Relaxed point defects in BiS2 (C2/m)

Each is one defect in a periodic cell, named by the atoms that it adds and removes. Nearby atoms may have rearranged, and its site needn't be the most stable one. Unless it was free, the lattice is the bulk crystal's, which may come from another functional.

Ta in place of one Bi atom (Bi15S32Ta), loosely relaxed in r2SCAN+rVV10:
48
Lattice="-7.9176 -6.0319 -0.0345 0.9418 -6.0319 9.0553 -6.9757 4.0213 9.0208" pbc="T T T"
S -6.953 -3.994 3.149
Bi -8.904 -6.038 3.325
S -4.431 -6.055 4.235
S -4.407 -2.047 4.184
S -10.434 -4.081 4.751
S -2.484 -1.925 4.859
Bi -5.932 -8.027 5.549
Bi -5.943 -4.039 5.542
Bi -5.925 0.012 5.504
S -7.918 -6.004 5.843
S -7.867 -1.958 5.895
S 0.016 -4.036 5.969
S -11.105 -1.88 7.129
S -3.341 -4.035 7.615
S -3.279 -0.111 7.585
S -3.419 -8.107 7.664
Bi -9.294 -4.187 7.957
Bi -9.458 -8.148 8.088
Bi -1.516 -6.202 8.283
Bi -9.319 0.127 8.39
S -6.042 -1.835 8.529
S -5.681 2.199 8.493
S -6.05 -6.118 8.603
S -5.955 -10.305 8.685
Ta -12.195 -2.163 9.061
S -7.906 -5.957 9.516
S -7.865 -2.08 9.48
S -7.821 -10.294 9.604
Bi -4.481 0.059 9.947
Bi -4.542 -3.982 9.962
S -8.437 1.938 9.987
Bi -4.481 -8.113 10.062
S -10.681 -3.732 10.232
S -10.933 -0.441 10.4
S -10.59 -8.04 10.476
S -2.811 -5.926 10.558
S -6.027 -1.931 12.146
S -6.055 -5.985 12.184
S -13.95 -4.031 12.152
Bi -7.958 -8.044 12.57
Bi -7.989 -3.919 12.563
Bi -7.993 0.09 12.57
S -11.381 -5.917 13.133
S -3.509 -3.991 13.199
S -9.462 -5.93 13.827
S -9.499 -1.995 13.983
Bi -5.004 -1.958 14.521
S -6.908 -3.976 14.972

Ta in place of one Bi atom (Bi15S32Ta, charge +2), loosely relaxed in r2SCAN+rVV10:
48
Lattice="-7.9176 -6.0319 -0.0345 0.9418 -6.0319 9.0553 -6.9757 4.0213 9.0208" pbc="T T T"
S -6.78 -4.297 2.924
Bi -9.021 -6.034 3.439
S -4.377 -5.981 3.977
S -4.462 -2.002 4.101
S -10.474 -3.976 4.796
S -2.528 -2.094 4.752
Bi -5.935 -7.982 5.44
Bi -5.944 -4.05 5.449
Bi -5.953 -0.047 5.495
S -7.883 -2.155 5.74
S -7.916 -6.028 5.83
S 0.107 -3.885 5.764
S -3.346 -8.028 7.567
S -3.321 -4.032 7.578
S -3.383 0.01 7.584
Bi -9.441 -8.014 8.05
S -11.549 -1.968 7.955
Bi -9.563 -3.961 8.108
Bi -9.589 -0.083 8.073
Bi -1.45 -6.023 8.211
S -6.104 -6.042 8.529
S -6.093 -1.965 8.548
S -5.969 -10.527 8.828
S -5.938 2.328 8.869
S -7.944 -5.945 9.479
S -7.919 -1.993 9.519
S -7.886 -10.046 9.581
S -7.874 2.034 9.61
Bi -4.566 -8.013 9.898
Bi -4.497 -3.997 9.929
Bi -4.551 0.009 9.94
S -10.578 -8.027 10.437
Ta -12.398 -1.976 10.426
S -2.726 -6.09 10.49
S -10.716 -3.861 10.499
S -10.682 -0.117 10.491
S -13.734 -3.698 11.959
S -6.032 -6.078 12.142
S -6.04 -2.066 12.161
Bi -7.983 -0.014 12.313
Bi -8.096 -8.03 12.41
Bi -7.896 -4.065 12.501
S -11.436 -6.091 13.174
S -3.545 -4.045 13.215
S -9.407 -1.907 13.604
S -9.505 -6.171 13.838
Bi -5.032 -2.02 14.59
S -6.974 -4.054 14.968

Ta in place of one Bi atom (Bi15S32Ta, charge -2), loosely relaxed in r2SCAN+rVV10:
48
Lattice="-7.9176 -6.0319 -0.0345 0.9418 -6.0319 9.0553 -6.9757 4.0213 9.0208" pbc="T T T"
S -6.953 -4.035 3.12
Bi -8.959 -6.037 3.267
S -4.431 -6.06 4.219
S -4.421 -2.085 4.207
S -10.407 -4.114 4.711
S -2.499 -1.926 4.881
Bi -5.931 -0.006 5.487
Bi -5.935 -8.005 5.567
Bi -5.98 -4.053 5.551
S -7.944 -6.024 5.826
S -7.833 -1.979 5.826
S 0.017 -4.031 5.995
S -10.839 -2.023 7.032
S -3.283 -7.985 7.617
S -3.285 -0.093 7.565
S -3.361 -4.087 7.723
Bi -9.319 -4.224 8.011
Bi -9.427 -8.246 8.291
Bi -9.264 0.197 8.301
S -5.638 2.251 8.309
S -5.661 -10.401 8.356
Bi -1.422 -6.048 8.549
S -6.079 -5.99 8.635
S -6.028 -1.978 8.558
Ta -12.16 -2.08 8.865
S -7.874 -2.045 9.482
S -7.917 -6.043 9.592
Bi -4.58 -8.291 9.858
Bi -4.546 0.139 9.864
S -8.334 -10.014 10.022
S -8.319 1.905 10.017
Bi -4.543 -4.026 10.089
S -10.725 -3.74 10.232
S -10.874 -0.426 10.322
S -10.721 -7.835 10.532
S -2.951 -6.156 10.642
S -6.066 -5.97 12.179
S -13.932 -4.033 12.178
S -6.033 -1.918 12.176
Bi -7.965 -8.118 12.434
Bi -7.997 -3.907 12.577
Bi -7.979 0.105 12.573
S -11.389 -5.901 13.178
S -3.49 -3.974 13.19
S -9.444 -5.952 13.799
S -9.503 -1.972 13.981
Bi -4.988 -1.925 14.572
S -6.906 -3.955 14.973

Ta in place of one Bi atom (Bi15S32Ta, charge -1, atomic moments summing to 0.7 μB), loosely relaxed in r2SCAN+rVV10:
48
Lattice="-7.9176 -6.0319 -0.0345 0.9418 -6.0319 9.0553 -6.9757 4.0213 9.0208" pbc="T T T"
S -6.952 -4.018 3.133
Bi -8.93 -6.047 3.299
S -4.425 -6.057 4.226
S -4.414 -2.069 4.187
S -10.419 -4.089 4.718
S -2.494 -1.923 4.869
Bi -5.961 -4.048 5.542
Bi -5.934 -0.001 5.497
Bi -5.929 -8.013 5.557
S -7.929 -6.019 5.829
S -7.855 -1.975 5.855
S 0.021 -4.033 5.993
S -10.974 -1.94 7.08
S -3.343 -8.055 7.644
S -3.289 -0.086 7.572
S -3.354 -4.066 7.651
Bi -9.328 -4.189 7.991
Bi -9.437 -8.195 8.158
Bi -9.278 0.164 8.345
Bi -1.475 -6.115 8.423
S -5.648 2.216 8.426
S -6.031 -1.886 8.529
S -5.807 -10.386 8.591
S -6.065 -6.088 8.606
Ta -12.192 -2.099 8.971
S -7.917 -6.004 9.534
S -7.859 -2.064 9.478
S -8.155 -10.075 9.813
Bi -4.495 0.111 9.906
Bi -4.534 -8.233 9.962
Bi -4.556 -4.001 10
S -8.375 1.933 10.013
S -10.693 -3.729 10.246
S -10.874 -0.44 10.37
S -10.65 -7.977 10.49
S -2.894 -6.027 10.605
S -6.058 -5.979 12.177
S -13.938 -4.037 12.166
S -6.029 -1.926 12.169
Bi -7.951 -8.066 12.502
Bi -7.991 -3.915 12.568
Bi -7.982 0.095 12.579
S -11.381 -5.918 13.149
S -3.503 -3.984 13.194
S -9.449 -5.948 13.806
S -9.497 -1.992 13.986
Bi -4.992 -1.953 14.547
S -6.904 -3.97 14.976

Ta in place of one Bi atom (Bi15S32Ta, charge +1, atomic moments summing to 0.7 μB), loosely relaxed in r2SCAN+rVV10:
48
Lattice="-7.9176 -6.0319 -0.0345 0.9418 -6.0319 9.0553 -6.9757 4.0213 9.0208" pbc="T T T"
S -6.803 -4.272 2.955
Bi -8.976 -6.027 3.404
S -4.382 -5.985 3.966
S -4.453 -2.007 4.128
S -10.451 -3.971 4.788
S -2.513 -2.081 4.759
Bi -5.929 -7.983 5.439
Bi -5.951 -4.065 5.456
Bi -5.946 -0.051 5.506
S -7.878 -2.14 5.739
S -7.923 -6.039 5.827
S 0.105 -3.888 5.774
S -3.357 -8.04 7.561
S -3.336 -4.033 7.572
S -3.395 0.014 7.584
S -11.51 -1.984 7.923
Bi -9.449 -8.013 8.045
Bi -9.557 -3.956 8.12
Bi -9.575 -0.083 8.101
Bi -1.477 -6.038 8.205
S -6.105 -6.002 8.524
S -6.105 -1.982 8.535
S -5.973 -10.497 8.797
S -5.944 2.336 8.871
S -7.944 -5.974 9.486
S -7.922 -2.007 9.528
S -7.896 -10.056 9.555
S -7.888 2.035 9.614
Bi -4.564 -8.05 9.904
Bi -4.521 -4.003 9.92
Bi -4.536 0.024 9.959
S -10.577 -8.027 10.432
Ta -12.434 -1.994 10.382
S -2.742 -6.088 10.487
S -10.727 -3.924 10.487
S -10.699 -0.055 10.484
S -13.741 -3.71 11.978
S -6.021 -6.063 12.15
S -6.035 -2.06 12.168
Bi -7.989 -0.008 12.324
Bi -8.063 -8.039 12.397
Bi -7.898 -4.06 12.512
S -11.425 -6.087 13.181
S -3.529 -4.039 13.226
S -9.412 -1.902 13.622
S -9.489 -6.173 13.83
Bi -5.022 -2.013 14.602
S -6.965 -4.038 14.975
